Relaxed point defects in ZnMo2O7 (P21)

Each is one defect in a periodic cell, named by the atoms that it adds and removes. Nearby atoms may have rearranged, and its site needn't be the most stable one. Unless it was free, the lattice is the bulk crystal's, which may come from another functional.

Ti in place of one Zn atom (Mo12O42TiZn5, charge +2), loosely relaxed in r2SCAN:
60
Lattice="4.9457 0 8.4462 5.2569 -8.8428 0.6955 10.825 0 -6.3597" pbc="T T T"
O 12.581 -4.281 -5.161
O 15.901 -8.746 -4.134
O 9.079 -3.668 -3.483
Mo 12.769 -3.441 -3.524
Ti 11.463 -0.097 -3.101
O 11.973 -1.813 -3.043
O 14.31 -3.704 -2.82
O 11.711 -4.425 -2.599
O 9.758 -0.086 -2.309
O 9.303 -6.318 -1.972
Zn 9.801 -4.435 -1.79
O 12.338 -8.172 -1.545
Mo 8.576 -7.82 -1.481
O 14.518 -6.318 -1.342
Zn 15.148 -4.462 -1.09
O 17.532 -8.134 -0.871
Mo 13.832 -7.808 -0.77
O 8.179 -3.764 -0.796
O 5.443 -4.444 -0.693
O 13.46 -3.806 -0.18
O 7.445 -6.36 -0.065
O 10.737 -4.454 -0.012
Mo 6.995 -4.69 0.074
O 8.795 -8.583 0.289
O 12.726 -6.406 0.555
Mo 12.289 -4.718 0.722
O 15.941 -4.46 0.757
O 14.099 -8.604 0.906
O 17.884 -6.449 1.264
Mo 3.473 -0.268 1.333
Mo 17.503 -4.772 1.458
O 3.036 -1.942 1.469
O 19.445 -8.525 1.658
O 6.922 -4.189 1.858
Mo 8.767 -0.296 2.008
O 8.362 -1.965 2.163
O 12.262 -4.181 2.493
Mo 14.054 -0.222 2.729
O 10.251 -8.832 2.806
O 13.705 -1.89 2.816
O 10.304 -0.006 2.78
O 7.483 -8.253 2.962
O 12.816 -8.234 3.554
Mo 7.17 -3.46 3.593
Zn 5.949 -0.055 3.889
O 6.455 -1.934 4.027
O 18.063 -8.232 4.261
O 8.744 -3.695 4.31
Mo 12.435 -3.499 4.26
O 6.127 -4.564 4.461
Zn 11.107 -0.116 4.58
O 11.726 -1.96 4.656
O 4.072 -0.14 4.74
O 11.418 -4.606 5.124
O 9.317 -0.113 5.47
O 9.025 -6.366 5.814
Zn 9.571 -4.445 5.947
O 11.964 -8.067 6.223
Mo 8.317 -7.863 6.271
O 7.852 -3.867 6.938

Ti in place of one Zn atom (Mo12O42TiZn5, atomic moments summing to 1.8 μB), loosely relaxed in r2SCAN:
60
Lattice="4.9457 0 8.4462 5.2569 -8.8428 0.6955 10.825 0 -6.3597" pbc="T T T"
O 12.563 -4.311 -5.216
O 10.649 -0.071 -4.879
O 13.147 -8.253 -4.182
O 9.036 -3.655 -3.488
Mo 12.837 -3.413 -3.541
Ti 11.433 -0.151 -3.063
O 11.966 -1.86 -2.953
O 14.359 -3.664 -2.758
O 11.713 -4.49 -2.675
O 9.727 -0.107 -2.294
O 9.335 -6.318 -1.918
Zn 9.917 -4.426 -1.855
O 12.267 -8.223 -1.519
Mo 8.579 -7.825 -1.484
O 14.585 -6.331 -1.329
Zn 15.154 -4.483 -1.102
O 17.572 -8.166 -0.841
Mo 13.805 -7.802 -0.784
O 8.242 -3.778 -0.824
O 5.48 -4.358 -0.692
O 7.413 -6.335 -0.063
O 13.476 -3.786 -0.133
O 10.73 -4.388 0.005
Mo 7.032 -4.65 0.061
O 8.743 -8.582 0.274
O 12.671 -6.394 0.521
Mo 12.281 -4.707 0.719
O 15.958 -4.465 0.73
O 14.115 -8.613 0.944
O 17.935 -6.457 1.272
Mo 3.408 -0.25 1.347
Mo 17.518 -4.778 1.454
O 2.952 -1.932 1.478
O 19.434 -8.588 1.665
O 6.966 -4.159 1.848
Mo 8.767 -0.259 2.012
O 4.955 -0.015 2.103
O 8.362 -1.943 2.171
O 12.231 -4.258 2.518
Mo 14.041 -0.306 2.723
O 13.61 -1.971 2.795
O 7.475 -8.166 2.959
O 15.552 -8.778 3.497
O 12.779 -8.2 3.534
Mo 7.208 -3.411 3.586
Zn 5.929 -0.022 3.878
O 6.493 -1.892 4.058
O 8.78 -3.661 4.305
Mo 12.399 -3.501 4.252
O 6.172 -4.527 4.438
O 11.639 -1.978 4.627
Zn 11.133 -0.083 4.592
O 4.109 -0.16 4.758
O 11.402 -4.621 5.135
O 9.282 -0.127 5.435
O 9.03 -6.352 5.789
Zn 9.557 -4.453 5.963
O 11.958 -8.014 6.215
Mo 8.338 -7.868 6.278
O 7.879 -3.844 6.949

Ti in place of one Zn atom (Mo12O42TiZn5, charge -2, atomic moments summing to 1.8 μB), loosely relaxed in r2SCAN:
60
Lattice="4.9457 0 8.4462 5.2569 -8.8428 0.6955 10.825 0 -6.3597" pbc="T T T"
O 12.47 -4.197 -5.341
O 10.711 -0.274 -4.752
O 13.226 -8.341 -4.086
O 8.995 -3.71 -3.561
Mo 12.814 -3.443 -3.59
O 14.367 -3.804 -2.897
Ti 11.442 -0.233 -2.889
O 11.682 -4.589 -2.78
O 11.966 -1.964 -2.793
O 9.765 -0.187 -2.161
Zn 9.908 -4.417 -1.923
O 9.409 -6.329 -1.742
O 12.291 -8.479 -1.434
Mo 8.568 -7.826 -1.391
O 14.672 -6.425 -1.435
Zn 15.172 -4.571 -1.229
O 8.22 -3.742 -0.911
Mo 13.769 -7.794 -0.756
O 5.431 -4.236 -0.789
O 17.59 -8.338 -0.627
O 13.589 -3.715 -0.225
O 10.77 -4.104 -0.108
O 7.312 -6.233 -0.03
Mo 6.97 -4.539 -0.005
O 12.594 -6.301 0.225
O 8.618 -8.527 0.367
O 15.929 -4.705 0.642
Mo 12.306 -4.6 0.554
O 14.142 -8.422 1.057
O 18.042 -6.486 1.362
Mo 17.504 -4.828 1.394
Mo 3.355 -0.197 1.468
O 2.901 -1.895 1.584
O 6.916 -3.943 1.742
O 19.592 -8.6 1.785
Mo 8.792 -0.107 2.094
O 8.413 -1.813 2.23
O 12.255 -4.343 2.404
O 13.609 -2.058 2.749
O 10.205 -8.75 2.836
Mo 14.115 -0.401 2.801
O 7.414 -8.162 3.162
Mo 7.238 -3.298 3.523
O 15.557 -8.554 3.602
O 12.751 -8.087 3.595
Mo 12.369 -3.562 4.127
O 6.568 -1.804 4.126
O 8.801 -3.696 4.207
O 6.167 -4.442 4.31
O 11.516 -2.062 4.442
Zn 11.166 -8.798 4.619
Zn 11.126 -0.144 4.646
O 4.129 -0.239 4.795
O 11.371 -4.69 5.029
O 9.26 -0.152 5.519
O 9.068 -6.414 5.803
Zn 9.535 -4.512 5.867
O 11.95 -7.964 6.275
Mo 8.392 -7.928 6.386
O 7.814 -3.89 6.815

Ti in place of one Zn atom (Mo12O42TiZn5, charge -4), loosely relaxed in r2SCAN:
60
Lattice="4.9457 0 8.4462 5.2569 -8.8428 0.6955 10.825 0 -6.3597" pbc="T T T"
O 12.576 -4.168 -5.367
O 10.725 -0.269 -4.783
O 13.21 -8.307 -4.036
O 9 -3.831 -3.585
Mo 12.894 -3.358 -3.609
O 11.696 -4.542 -2.863
O 14.406 -3.827 -2.897
Ti 11.4 -0.218 -2.887
O 11.955 -1.936 -2.772
O 9.722 -0.18 -2.168
Zn 9.966 -4.488 -1.967
O 9.416 -6.38 -1.71
O 12.253 -8.472 -1.382
Mo 8.538 -7.875 -1.363
O 14.703 -6.424 -1.402
Zn 15.18 -4.564 -1.21
O 8.216 -3.77 -0.946
O 5.419 -4.217 -0.811
Mo 13.742 -7.767 -0.718
O 17.525 -8.303 -0.621
O 13.588 -3.673 -0.242
O 10.733 -4.116 -0.115
O 7.285 -6.259 -0.048
Mo 6.96 -4.554 -0.037
O 12.621 -6.293 0.209
O 8.547 -8.577 0.383
Mo 12.294 -4.577 0.524
O 15.912 -4.634 0.681
O 14.147 -8.429 1.086
O 18.02 -6.48 1.348
Mo 17.516 -4.805 1.381
Mo 3.316 -0.085 1.546
O 6.906 -3.983 1.719
O 2.927 -1.837 1.734
O 19.495 -8.653 1.788
Mo 8.806 -0.12 2.119
O 8.409 -1.832 2.215
O 12.224 -4.324 2.368
O 10.195 -8.6 2.849
Mo 14.081 -0.396 2.839
O 13.564 -2.07 2.867
O 7.333 -8.049 3.201
Mo 7.231 -3.304 3.492
O 15.581 -8.584 3.628
O 12.763 -8.103 3.628
Mo 12.382 -3.559 4.106
O 6.508 -1.809 4.055
O 8.803 -3.713 4.168
O 6.167 -4.455 4.321
O 11.507 -2.081 4.533
Zn 11.122 -8.79 4.638
Zn 11.114 -0.176 4.706
O 4.056 -0.284 4.768
O 11.353 -4.717 4.98
O 9.242 -0.205 5.542
O 9.077 -6.447 5.811
Zn 9.544 -4.55 5.816
O 11.902 -8.017 6.305
Mo 8.352 -7.951 6.391
O 7.831 -3.893 6.77

Ti in place of one Zn atom (Mo12O42TiZn5, charge -3, atomic moments summing to 2.7 μB), loosely relaxed in r2SCAN:
60
Lattice="4.9457 0 8.4462 5.2569 -8.8428 0.6955 10.825 0 -6.3597" pbc="T T T"
O 12.502 -4.166 -5.356
O 10.703 -0.311 -4.746
O 13.211 -8.36 -4.047
O 9.01 -3.779 -3.585
Mo 12.857 -3.385 -3.592
O 14.396 -3.792 -2.888
Ti 11.426 -0.227 -2.851
O 11.703 -4.566 -2.824
O 11.948 -1.953 -2.754
O 9.743 -0.187 -2.161
Zn 9.947 -4.449 -1.954
O 9.416 -6.349 -1.722
O 12.275 -8.454 -1.408
Mo 8.551 -7.843 -1.374
O 14.691 -6.417 -1.416
Zn 15.176 -4.556 -1.222
O 8.229 -3.756 -0.935
O 5.429 -4.183 -0.82
Mo 13.752 -7.768 -0.732
O 17.525 -8.373 -0.566
O 13.58 -3.706 -0.23
O 7.26 -6.239 -0.083
O 10.747 -4.114 -0.113
Mo 6.96 -4.537 -0.044
O 12.617 -6.303 0.237
O 8.588 -8.515 0.384
Mo 12.29 -4.59 0.551
O 15.925 -4.646 0.652
O 14.152 -8.43 1.077
O 17.999 -6.472 1.381
Mo 17.505 -4.801 1.391
Mo 3.331 -0.133 1.515
O 2.878 -1.856 1.642
O 6.906 -3.977 1.717
O 19.56 -8.622 1.814
Mo 8.793 -0.132 2.104
O 8.407 -1.842 2.2
O 12.221 -4.341 2.386
O 13.532 -2.064 2.773
Mo 14.1 -0.417 2.822
O 10.174 -8.555 2.855
O 7.333 -8.121 3.209
Mo 7.225 -3.314 3.495
O 15.565 -8.613 3.612
O 12.759 -8.122 3.614
O 6.509 -1.818 4.047
Mo 12.382 -3.556 4.118
O 8.792 -3.701 4.18
O 6.169 -4.466 4.304
O 11.515 -2.077 4.527
Zn 11.106 -8.791 4.628
Zn 11.113 -0.17 4.689
O 4.078 -0.249 4.777
O 11.367 -4.71 5.001
O 9.258 -0.178 5.539
Zn 9.546 -4.54 5.824
O 9.11 -6.437 5.857
O 11.941 -8.025 6.277
Mo 8.345 -7.924 6.414
O 7.83 -3.905 6.787

Ti in place of one Zn atom (Mo12O42TiZn5, charge -1, atomic moments summing to 2.7 μB), loosely relaxed in r2SCAN:
60
Lattice="4.9457 0 8.4462 5.2569 -8.8428 0.6955 10.825 0 -6.3597" pbc="T T T"
O 12.525 -4.278 -5.261
O 10.703 -0.14 -4.882
O 13.189 -8.287 -4.152
O 9.038 -3.666 -3.493
Mo 12.849 -3.435 -3.547
Ti 11.405 -0.186 -3.006
O 11.936 -1.904 -2.95
O 14.393 -3.684 -2.779
O 11.727 -4.544 -2.68
O 9.713 -0.135 -2.288
O 9.362 -6.33 -1.853
Zn 9.942 -4.433 -1.872
O 12.244 -8.28 -1.497
Mo 8.576 -7.84 -1.466
O 14.629 -6.344 -1.334
Zn 15.149 -4.491 -1.136
O 17.545 -8.242 -0.794
Mo 13.77 -7.777 -0.771
O 8.251 -3.767 -0.847
O 5.48 -4.277 -0.712
O 7.363 -6.302 -0.068
O 13.479 -3.748 -0.136
Mo 7.023 -4.61 0.042
O 10.723 -4.316 0.006
O 8.674 -8.59 0.291
O 12.641 -6.364 0.453
Mo 12.275 -4.671 0.698
O 15.93 -4.479 0.7
O 14.125 -8.589 0.979
O 17.932 -6.453 1.252
Mo 17.5 -4.771 1.424
Mo 3.392 -0.25 1.379
O 2.976 -1.943 1.527
O 19.457 -8.622 1.701
O 6.966 -4.11 1.826
Mo 8.774 -0.228 2.03
O 8.387 -1.924 2.173
O 12.23 -4.292 2.511
Mo 14.079 -0.351 2.739
O 10.226 -8.825 2.76
O 13.589 -2.014 2.798
O 7.46 -8.201 3.024
O 15.562 -8.723 3.512
O 12.766 -8.188 3.551
Mo 7.231 -3.382 3.575
Zn 5.886 -0.004 3.89
O 6.527 -1.866 4.066
Mo 12.407 -3.499 4.232
O 8.804 -3.658 4.282
O 6.192 -4.503 4.414
O 11.626 -1.989 4.61
Zn 11.143 -0.078 4.594
O 4.096 -0.147 4.719
O 11.411 -4.618 5.121
O 9.274 -0.143 5.444
O 9.075 -6.361 5.796
Zn 9.554 -4.477 5.944
O 11.962 -7.999 6.219
Mo 8.321 -7.851 6.319
O 7.868 -3.844 6.911

Ti in place of one Zn atom (Mo12O42TiZn5, charge +1, atomic moments summing to 0.9 μB), loosely relaxed in r2SCAN:
60
Lattice="4.9457 0 8.4462 5.2569 -8.8428 0.6955 10.825 0 -6.3597" pbc="T T T"
O 12.552 -4.279 -5.181
O 15.892 -8.793 -4.171
O 9.066 -3.659 -3.476
Mo 12.772 -3.43 -3.523
Ti 11.439 -0.1 -3.091
O 11.98 -1.837 -3.026
O 14.314 -3.688 -2.798
O 11.713 -4.466 -2.616
O 9.741 -0.104 -2.311
O 9.309 -6.32 -1.961
Zn 9.85 -4.439 -1.812
O 12.305 -8.218 -1.527
Mo 8.577 -7.827 -1.487
O 14.583 -6.34 -1.306
Zn 15.145 -4.487 -1.107
O 17.548 -8.124 -0.857
Mo 13.818 -7.823 -0.772
O 8.209 -3.767 -0.799
O 5.459 -4.396 -0.689
O 13.462 -3.805 -0.165
O 7.428 -6.347 -0.068
O 10.728 -4.435 -0.001
Mo 7.01 -4.67 0.072
O 8.795 -8.576 0.275
O 12.697 -6.402 0.552
Mo 12.283 -4.717 0.725
O 15.953 -4.454 0.734
O 14.115 -8.626 0.939
O 17.914 -6.431 1.275
Mo 3.461 -0.279 1.327
O 3.014 -1.955 1.449
Mo 17.509 -4.755 1.456
O 19.423 -8.555 1.649
O 6.934 -4.183 1.858
Mo 8.764 -0.289 2.014
O 4.994 -0.025 2.1
O 8.343 -1.964 2.168
O 12.254 -4.207 2.508
Mo 14.041 -0.249 2.724
O 13.673 -1.92 2.819
O 7.492 -8.244 2.939
O 15.559 -8.836 3.484
O 12.803 -8.218 3.556
Mo 7.188 -3.433 3.591
Zn 5.943 -0.038 3.883
O 6.47 -1.915 4.055
O 18.065 -8.229 4.255
O 8.761 -3.681 4.309
Mo 12.425 -3.495 4.262
O 6.148 -4.546 4.447
O 11.695 -1.964 4.645
Zn 11.122 -0.092 4.582
O 4.087 -0.129 4.735
O 11.415 -4.607 5.132
O 9.299 -0.121 5.443
O 9.031 -6.348 5.815
Zn 9.567 -4.44 5.958
O 11.954 -8.056 6.232
Mo 8.323 -7.855 6.27
O 7.865 -3.838 6.946

Ti in place of one Zn atom (Mo12O42TiZn5, charge +2), loosely relaxed in HSE06:
60
Lattice="4.9457 0 8.4462 5.2569 -8.8428 0.6955 10.825 0 -6.3597" pbc="T T T"
O 12.582 -4.264 -5.169
O 15.889 -8.738 -4.111
O 9.048 -3.678 -3.488
Mo 12.757 -3.433 -3.541
O 11.971 -1.807 -3.067
Ti 11.471 -0.101 -3.098
O 14.272 -3.697 -2.827
O 11.709 -4.404 -2.633
O 9.783 -0.068 -2.287
O 9.297 -6.338 -1.939
Zn 9.797 -4.443 -1.787
O 12.379 -8.175 -1.541
Mo 8.578 -7.827 -1.466
O 14.516 -6.333 -1.321
Zn 15.148 -4.462 -1.092
O 17.547 -8.148 -0.876
Mo 13.848 -7.812 -0.762
O 8.17 -3.779 -0.773
O 5.463 -4.439 -0.688
O 13.452 -3.819 -0.163
O 7.429 -6.349 -0.059
O 10.763 -4.456 -0.006
Mo 6.992 -4.693 0.08
O 8.782 -8.577 0.303
O 12.726 -6.397 0.553
Mo 12.295 -4.725 0.727
O 15.961 -4.459 0.761
O 14.101 -8.595 0.907
O 17.872 -6.435 1.265
Mo 3.46 -0.265 1.335
Mo 17.501 -4.772 1.468
O 3.043 -1.925 1.463
O 19.437 -8.517 1.667
O 6.93 -4.182 1.851
Mo 8.769 -0.291 1.997
O 8.374 -1.945 2.153
O 12.276 -4.181 2.486
Mo 14.071 -0.216 2.73
O 10.221 -8.834 2.802
O 13.728 -1.867 2.81
O 7.475 -8.269 2.956
O 15.54 -8.842 3.471
O 12.822 -8.245 3.533
Mo 7.166 -3.462 3.578
Zn 5.951 -0.057 3.89
O 6.46 -1.948 3.998
O 18.076 -8.248 4.241
Mo 12.428 -3.507 4.244
O 8.716 -3.7 4.3
O 6.124 -4.551 4.427
O 11.733 -1.978 4.624
Zn 11.109 -0.119 4.58
O 4.068 -0.125 4.77
O 11.415 -4.599 5.092
O 9.319 -0.101 5.502
O 9.012 -6.387 5.841
Zn 9.568 -4.45 5.946
O 11.991 -8.075 6.233
Mo 8.308 -7.87 6.282
O 7.842 -3.883 6.957

Ti in place of one Zn atom (Mo12O42TiZn5, charge +1, atomic moments summing to 0.9 μB), loosely relaxed in HSE06:
60
Lattice="4.9457 0 8.4462 5.2569 -8.8428 0.6955 10.825 0 -6.3597" pbc="T T T"
O 12.53 -4.232 -5.2
O 15.859 -8.782 -4.17
O 9.04 -3.697 -3.481
Mo 12.734 -3.45 -3.527
O 11.979 -1.878 -3.123
Ti 11.47 -0.07 -3.107
O 14.267 -3.67 -2.806
O 11.707 -4.49 -2.642
O 9.73 -0.095 -2.229
O 9.319 -6.363 -1.908
Zn 9.821 -4.469 -1.795
O 12.352 -8.199 -1.525
Mo 8.589 -7.86 -1.462
O 14.544 -6.352 -1.296
Zn 15.142 -4.484 -1.119
O 17.556 -8.079 -0.841
Mo 13.843 -7.837 -0.756
O 8.2 -3.779 -0.781
O 5.475 -4.363 -0.694
O 7.388 -6.331 -0.073
O 13.459 -3.822 -0.143
O 10.758 -4.434 0.001
Mo 6.998 -4.667 0.071
O 8.799 -8.569 0.287
O 12.695 -6.397 0.547
Mo 12.291 -4.728 0.727
O 15.968 -4.426 0.725
O 14.093 -8.58 0.967
O 17.892 -6.384 1.29
Mo 3.512 -0.312 1.323
O 3.092 -1.971 1.424
Mo 17.502 -4.723 1.456
O 19.401 -8.526 1.652
O 6.945 -4.158 1.84
Mo 8.754 -0.259 2.03
O 5.034 -0.051 2.079
O 8.356 -1.922 2.18
O 12.274 -4.228 2.502
Mo 14.042 -0.249 2.711
O 13.699 -1.909 2.79
O 7.572 -8.297 2.94
O 15.525 -8.803 3.504
O 12.808 -8.201 3.563
Mo 7.173 -3.435 3.571
Zn 5.942 -0.043 3.896
O 6.468 -1.933 4.032
O 18.068 -8.263 4.244
Mo 12.424 -3.525 4.243
O 8.722 -3.683 4.296
O 6.129 -4.539 4.396
O 11.709 -2.003 4.612
Zn 11.127 -0.119 4.598
O 4.064 -0.098 4.751
O 11.408 -4.617 5.092
O 9.304 -0.143 5.487
O 9.014 -6.346 5.848
Zn 9.563 -4.43 5.949
O 11.987 -8.087 6.256
Mo 8.312 -7.84 6.281
O 7.853 -3.825 6.955

Ti in place of one Zn atom (Mo12O42TiZn5, atomic moments summing to 1.8 μB), loosely relaxed in HSE06:
60
Lattice="4.9457 0 8.4462 5.2569 -8.8428 0.6955 10.825 0 -6.3597" pbc="T T T"
O 12.554 -4.342 -5.229
O 10.651 -0.051 -4.864
O 13.174 -8.277 -4.195
Mo 12.862 -3.4 -3.565
O 8.979 -3.679 -3.523
O 11.902 -1.853 -2.971
Ti 11.365 -0.181 -3.024
O 11.704 -4.474 -2.725
O 14.339 -3.659 -2.75
O 9.766 -0.133 -2.284
O 9.321 -6.329 -1.896
Zn 9.959 -4.419 -1.899
O 12.314 -8.328 -1.484
Mo 8.563 -7.809 -1.456
O 14.656 -6.374 -1.279
Zn 15.165 -4.509 -1.112
O 17.585 -8.178 -0.835
O 8.259 -3.792 -0.832
Mo 13.773 -7.773 -0.723
O 5.521 -4.299 -0.699
O 7.385 -6.309 -0.072
O 13.462 -3.791 -0.114
Mo 7.049 -4.627 0.047
O 10.749 -4.386 0.008
O 8.713 -8.543 0.315
O 12.666 -6.393 0.479
Mo 12.28 -4.711 0.709
O 15.979 -4.468 0.725
O 14.187 -8.623 0.989
O 17.926 -6.467 1.272
O 2.95 -1.93 1.445
Mo 3.379 -0.255 1.35
Mo 17.511 -4.796 1.467
O 19.462 -8.554 1.667
O 7.005 -4.125 1.818
Mo 8.786 -0.245 2.028
O 4.902 -0.012 2.104
O 8.404 -1.919 2.181
O 12.228 -4.265 2.495
Mo 14.07 -0.288 2.716
O 13.653 -1.933 2.761
O 7.445 -8.233 2.967
O 15.531 -8.736 3.549
O 12.772 -8.198 3.499
Mo 7.219 -3.4 3.557
Zn 5.946 -0.018 3.871
O 6.489 -1.903 4.017
Mo 12.362 -3.538 4.228
O 8.76 -3.648 4.301
O 6.191 -4.512 4.376
O 11.632 -2.015 4.564
Zn 11.13 -0.1 4.624
O 4.102 -0.098 4.782
O 11.375 -4.639 5.107
O 9.263 -0.117 5.516
O 8.999 -6.359 5.818
Zn 9.541 -4.436 5.973
O 11.975 -8.005 6.22
Mo 8.316 -7.854 6.295
O 7.873 -3.872 6.985

Ti in place of one Zn atom (Mo12O42TiZn5, charge -1, atomic moments summing to 2.7 μB), loosely relaxed in HSE06:
60
Lattice="4.9457 0 8.4462 5.2569 -8.8428 0.6955 10.825 0 -6.3597" pbc="T T T"
O 12.526 -4.311 -5.251
O 10.663 -0.092 -4.847
Mo 12.858 -3.421 -3.555
O 9.01 -3.66 -3.509
O 11.894 -1.908 -2.955
Ti 11.374 -0.207 -2.949
O 14.353 -3.712 -2.771
O 11.718 -4.531 -2.726
O 9.711 -0.178 -2.276
Zn 9.975 -4.416 -1.892
O 9.357 -6.326 -1.843
O 12.289 -8.296 -1.488
Mo 8.587 -7.82 -1.453
O 14.68 -6.394 -1.272
Zn 15.172 -4.521 -1.135
O 17.517 -8.258 -0.822
O 8.276 -3.767 -0.833
Mo 13.771 -7.788 -0.736
O 5.528 -4.242 -0.722
O 7.367 -6.268 -0.066
O 13.474 -3.778 -0.121
Mo 7.047 -4.588 0.037
O 10.752 -4.33 0.021
O 8.653 -8.563 0.304
O 12.646 -6.373 0.453
Mo 12.287 -4.69 0.701
O 15.967 -4.441 0.701
O 14.128 -8.596 1.007
O 17.896 -6.444 1.266
Mo 17.5 -4.774 1.447
Mo 3.365 -0.26 1.359
O 2.967 -1.944 1.476
O 19.496 -8.631 1.705
O 6.988 -4.086 1.808
Mo 8.746 -0.224 2.046
O 8.419 -1.914 2.18
O 12.255 -4.287 2.494
O 10.176 -8.836 2.722
Mo 14.091 -0.333 2.725
O 13.629 -1.987 2.783
O 7.447 -8.235 2.978
O 12.713 -8.231 3.534
O 15.489 -8.678 3.554
Mo 7.236 -3.387 3.558
Zn 5.825 -0.027 3.924
O 6.532 -1.892 4.035
O 18.128 -8.286 4.238
Mo 12.409 -3.491 4.207
O 8.782 -3.654 4.286
O 6.205 -4.505 4.367
O 11.646 -1.988 4.571
Zn 11.162 -0.067 4.59
O 4.075 -0.144 4.713
O 11.415 -4.595 5.075
O 9.284 -0.12 5.503
O 9.081 -6.37 5.829
Zn 9.558 -4.48 5.95
O 12.007 -7.98 6.222
Mo 8.3 -7.828 6.325
O 7.876 -3.869 6.961

Ti in place of one Zn atom (Mo12O42TiZn5, charge -2, atomic moments summing to 1.8 μB), loosely relaxed in HSE06:
60
Lattice="4.9457 0 8.4462 5.2569 -8.8428 0.6955 10.825 0 -6.3597" pbc="T T T"
O 12.524 -4.28 -5.328
O 10.666 -0.389 -4.75
O 13.241 -8.394 -4.148
O 8.973 -3.704 -3.561
Mo 12.862 -3.38 -3.606
O 11.666 -4.527 -2.871
O 14.364 -3.76 -2.877
Ti 11.493 -0.26 -2.825
O 11.964 -1.968 -2.705
O 9.788 -0.163 -2.189
Zn 9.981 -4.463 -1.951
O 9.384 -6.36 -1.711
O 12.337 -8.413 -1.458
Mo 8.609 -7.884 -1.407
O 14.656 -6.397 -1.382
Zn 15.176 -4.543 -1.21
O 8.291 -3.763 -0.898
Mo 13.802 -7.794 -0.756
O 5.514 -4.074 -0.846
O 17.551 -8.384 -0.575
O 13.52 -3.749 -0.185
O 7.204 -6.166 -0.052
O 10.781 -4.223 -0.05
Mo 6.993 -4.48 -0.03
O 8.592 -8.513 0.327
O 12.613 -6.335 0.322
Mo 12.303 -4.654 0.612
O 15.96 -4.58 0.644
O 14.165 -8.468 1.044
O 17.975 -6.477 1.325
Mo 17.507 -4.814 1.409
O 2.731 -1.868 1.541
Mo 3.281 -0.166 1.465
O 6.937 -3.904 1.728
O 19.633 -8.642 1.809
Mo 8.785 -0.131 2.073
O 8.491 -1.831 2.188
O 12.257 -4.358 2.422
O 13.568 -2.092 2.7
O 10.081 -8.548 2.82
Mo 14.131 -0.459 2.772
O 7.289 -8.178 3.195
O 12.728 -8.17 3.544
Mo 7.235 -3.324 3.503
O 15.518 -8.559 3.592
O 6.566 -1.828 4.015
Mo 12.386 -3.539 4.13
O 8.78 -3.669 4.211
O 6.189 -4.45 4.287
O 11.604 -2.043 4.499
Zn 11.041 -8.798 4.622
Zn 11.167 -0.11 4.615
O 4.096 -0.238 4.812
O 11.388 -4.656 4.978
O 9.322 -0.174 5.524
O 9.163 -6.434 5.904
Zn 9.535 -4.52 5.875
O 12.029 -8.019 6.248
Mo 8.354 -7.886 6.425
O 7.849 -3.909 6.875

Ti in place of one Zn atom (Mo12O42TiZn5, charge -3, atomic moments summing to 2.7 μB), loosely relaxed in HSE06:
60
Lattice="4.9457 0 8.4462 5.2569 -8.8428 0.6955 10.825 0 -6.3597" pbc="T T T"
O 12.549 -4.208 -5.353
O 10.678 -0.321 -4.707
O 13.224 -8.368 -4.132
O 9.019 -3.849 -3.618
Mo 12.866 -3.361 -3.606
O 11.723 -4.556 -2.874
O 14.376 -3.732 -2.891
Ti 11.457 -0.261 -2.782
O 11.92 -1.978 -2.702
O 9.767 -0.173 -2.163
Zn 9.974 -4.472 -2.018
O 9.406 -6.378 -1.688
O 12.321 -8.43 -1.465
Mo 8.6 -7.878 -1.369
O 14.643 -6.412 -1.414
Zn 15.12 -4.548 -1.194
O 8.242 -3.746 -0.918
O 5.471 -4.123 -0.772
Mo 13.756 -7.779 -0.744
O 17.527 -8.41 -0.52
O 13.531 -3.76 -0.182
O 7.231 -6.195 -0.059
O 10.751 -4.214 -0.114
Mo 6.987 -4.505 -0.031
O 12.615 -6.363 0.302
O 8.61 -8.5 0.372
Mo 12.264 -4.663 0.577
O 15.987 -4.606 0.641
O 14.154 -8.46 1.05
O 17.977 -6.486 1.386
Mo 17.535 -4.813 1.402
Mo 3.267 -0.09 1.526
O 2.749 -1.8 1.585
O 6.939 -3.939 1.732
O 19.666 -8.615 1.838
Mo 8.767 -0.121 2.078
O 8.445 -1.815 2.176
O 12.194 -4.367 2.346
O 13.608 -2.05 2.733
Mo 14.141 -0.415 2.808
O 10.07 -8.439 2.865
O 7.28 -8.128 3.266
Mo 7.182 -3.322 3.501
O 15.498 -8.566 3.604
O 12.722 -8.149 3.56
O 6.518 -1.81 3.993
Mo 12.409 -3.536 4.096
O 8.715 -3.662 4.201
O 6.134 -4.443 4.293
O 11.46 -2.088 4.426
Zn 11.033 -8.758 4.642
Zn 11.145 -0.207 4.627
O 4.081 -0.249 4.829
O 11.353 -4.717 4.969
O 9.303 -0.183 5.573
Zn 9.633 -4.54 5.816
O 9.122 -6.446 5.92
O 12.019 -8.031 6.28
Mo 8.341 -7.898 6.451
O 7.879 -3.955 6.83
